Relaxed surfaces of Fe3GaPt4 (P4/mmm)

Miller indices refer to the conventional cell with roughly a = 3.9 Å, c = 7.3 Å. A slab's termination, or an adsorbate's site, needn't be the most stable one. Unless it was free, the lattice is the bulk crystal's, which may come from another functional.

A (112) slab (15 Fe, 5 Ga and 20 Pt atoms, net moment 56 μB), relaxed in r2SCAN:
40
Lattice="5.5455 0 0 0 9.2014 0 0 0 23.0991" pbc="T T F"
Ga 2.773 1.626 6.951
Fe 0 1.651 7.019
Fe 0 6.156 7.128
Fe 2.773 6.206 7.077
Pt 1.391 3.918 7.24
Pt 4.155 3.918 7.24
Pt 1.382 8.55 7.182
Pt 4.164 8.55 7.182
Pt 1.387 1.845 9.271
Pt 4.159 1.845 9.271
Pt 1.389 6.472 9.332
Pt 4.156 6.472 9.332
Ga 0 8.777 9.306
Fe 2.773 8.772 9.298
Fe 0 4.129 9.418
Fe 2.773 4.134 9.457
Pt 1.384 0.187 11.492
Pt 4.161 0.187 11.492
Fe 0 2.517 11.55
Fe 2.773 2.517 11.55
Fe 0 7.118 11.55
Ga 2.773 7.118 11.55
Pt 1.384 4.847 11.607
Pt 4.161 4.847 11.607
Fe 2.773 0.9 13.643
Fe 0 0.905 13.682
Pt 1.387 3.189 13.828
Pt 4.159 3.189 13.828
Ga 0 5.458 13.793
Fe 2.773 5.463 13.801
Pt 1.389 7.763 13.767
Pt 4.156 7.763 13.767
Pt 1.391 1.116 15.859
Pt 4.155 1.116 15.859
Pt 1.382 5.685 15.917
Pt 4.164 5.685 15.917
Fe 2.773 8.029 16.022
Fe 0 8.079 15.972
Fe 0 3.383 16.08
Ga 2.773 3.408 16.148

A (001) slab (12 Fe, 4 Ga and 16 Pt atoms, net moment 44.2 μB), relaxed in r2SCAN:
32
Lattice="5.5455 0 0 0 5.5455 0 0 0 28.905" pbc="T T F"
Ga 0 0 7.336
Fe 2.773 0 7.428
Pt 1.383 1.434 8.968
Pt 4.162 1.434 8.968
Pt 1.383 4.112 8.968
Pt 4.162 4.112 8.968
Fe 2.773 0 10.719
Fe 0 0 10.779
Fe 0 2.773 10.803
Fe 2.773 2.773 10.799
Pt 1.389 1.383 12.644
Pt 4.156 1.383 12.644
Pt 1.389 4.162 12.644
Pt 4.156 4.162 12.644
Ga 0 0 14.443
Fe 0 2.773 14.446
Fe 2.773 0 14.459
Ga 2.773 2.773 14.462
Pt 1.383 1.39 16.261
Pt 4.162 1.39 16.261
Pt 1.383 4.156 16.261
Pt 4.162 4.156 16.261
Fe 0 0 18.106
Fe 2.773 0 18.102
Fe 2.773 2.773 18.126
Fe 0 2.773 18.186
Pt 1.39 1.339 19.937
Pt 4.156 1.339 19.937
Pt 1.39 4.206 19.937
Pt 4.156 4.206 19.937
Fe 0 2.773 21.477
Ga 2.773 2.773 21.569

A (113) slab (36 Fe, 12 Ga and 48 Pt atoms, net moment 134.2 μB), relaxed in r2SCAN:
96
Lattice="5.5455 0 0 0 22.1907 0 0 0 25.2295" pbc="T T F"
Ga 0 3.038 7.317
Fe 0 14.368 7.296
Pt 1.398 5.1 7.815
Pt 4.147 5.1 7.815
Pt 1.411 16.303 7.948
Pt 4.134 16.303 7.948
Fe 0 7.238 8.043
Fe 2.773 18.499 8.038
Fe 2.773 7.248 8.092
Fe 0 18.424 8.111
Pt 1.389 9.428 8.548
Pt 4.156 9.428 8.548
Pt 1.375 20.622 8.565
Pt 4.171 20.622 8.565
Fe 0 0.646 8.65
Ga 0 11.594 8.674
Ga 2.773 0.571 8.782
Fe 2.773 11.591 8.803
Pt 1.398 13.702 9.274
Pt 4.147 13.702 9.274
Pt 1.409 2.665 9.422
Pt 4.137 2.665 9.422
Fe 0 4.837 9.999
Fe 2.773 4.846 9.97
Fe 0 15.843 10.054
Fe 2.773 15.807 10.092
Pt 1.383 7.121 10.347
Pt 4.162 7.121 10.347
Pt 1.394 18.18 10.334
Pt 4.151 18.18 10.334
Fe 0 9.413 10.699
Ga 2.773 9.404 10.711
Ga 0 20.466 10.72
Fe 2.773 20.475 10.715
Pt 1.381 0.503 11.159
Pt 4.165 0.503 11.159
Pt 1.387 11.641 11.158
Pt 4.159 11.641 11.158
Fe 0 13.874 11.685
Fe 2.773 13.874 11.697
Fe 0 2.743 11.754
Fe 2.773 2.735 11.777
Pt 1.388 5.049 12.248
Pt 4.158 5.049 12.248
Pt 1.385 16.144 12.289
Pt 4.161 16.144 12.289
Ga 0 7.289 12.616
Fe 2.773 7.287 12.627
Fe 0 18.385 12.603
Ga 2.773 18.384 12.614
Pt 1.388 9.529 12.941
Pt 4.157 9.529 12.941
Pt 1.385 20.623 12.982
Pt 4.16 20.623 12.982
Fe 0 0.747 13.453
Fe 2.773 0.739 13.476
Fe 0 11.799 13.532
Fe 2.773 11.798 13.545
Pt 1.392 2.978 14.07
Pt 4.154 2.978 14.07
Pt 1.386 14.031 14.071
Pt 4.16 14.031 14.071
Fe 0 5.197 14.515
Ga 2.773 5.206 14.51
Ga 0 16.268 14.518
Fe 2.773 16.259 14.53
Pt 1.378 7.492 14.895
Pt 4.167 7.492 14.895
Pt 1.389 18.551 14.882
Pt 4.156 18.551 14.882
Fe 0 9.866 15.138
Fe 2.773 9.83 15.175
Fe 2.773 20.835 15.231
Fe 0 20.826 15.259
Pt 1.364 0.817 15.807
Pt 4.181 0.817 15.807
Pt 1.375 11.97 15.956
Pt 4.171 11.97 15.956
Ga 0 2.911 16.448
Fe 0 14.081 16.426
Fe 2.773 2.836 16.579
Ga 2.773 14.078 16.556
Pt 1.398 5.051 16.665
Pt 4.147 5.051 16.665
Pt 1.383 16.245 16.682
Pt 4.162 16.245 16.682
Fe 2.773 7.248 17.119
Fe 0 18.424 17.137
Fe 0 7.173 17.192
Fe 2.773 18.435 17.187
Pt 1.361 9.369 17.282
Pt 4.184 9.369 17.282
Pt 1.374 20.572 17.414
Pt 4.171 20.572 17.414
Ga 2.773 0.444 17.913
Fe 2.773 11.304 17.933

A (100) slab (9 Fe, 3 Ga and 12 Pt atoms, net moment 32.5 μB), relaxed in r2SCAN with the first 8 atoms held:
24
Lattice="3.9213 0 0 0 7.3425 0 0 0 24.0232" pbc="T T F"
Fe 0 0 11.031
Pt 1.961 1.859 11.031
Ga 0 3.671 11.031
Pt 1.961 5.483 11.031
Fe 1.961 0 12.992
Pt 0 1.859 12.992
Fe 1.961 3.671 12.992
Pt 0 5.483 12.992
Ga 0 3.671 6.81
Pt 1.961 1.984 7.158
Pt 1.961 5.358 7.158
Fe 0 0 7.29
Fe 1.961 0 8.977
Pt 0 1.868 9.091
Fe 1.961 3.671 9.055
Pt 0 5.474 9.091
Pt 1.961 1.885 14.942
Pt 1.961 5.458 14.942
Fe 0 0 14.95
Ga 0 3.671 15.001
Pt 0 1.879 16.839
Pt 0 5.463 16.839
Fe 1.961 0 16.882
Fe 1.961 3.671 17.083
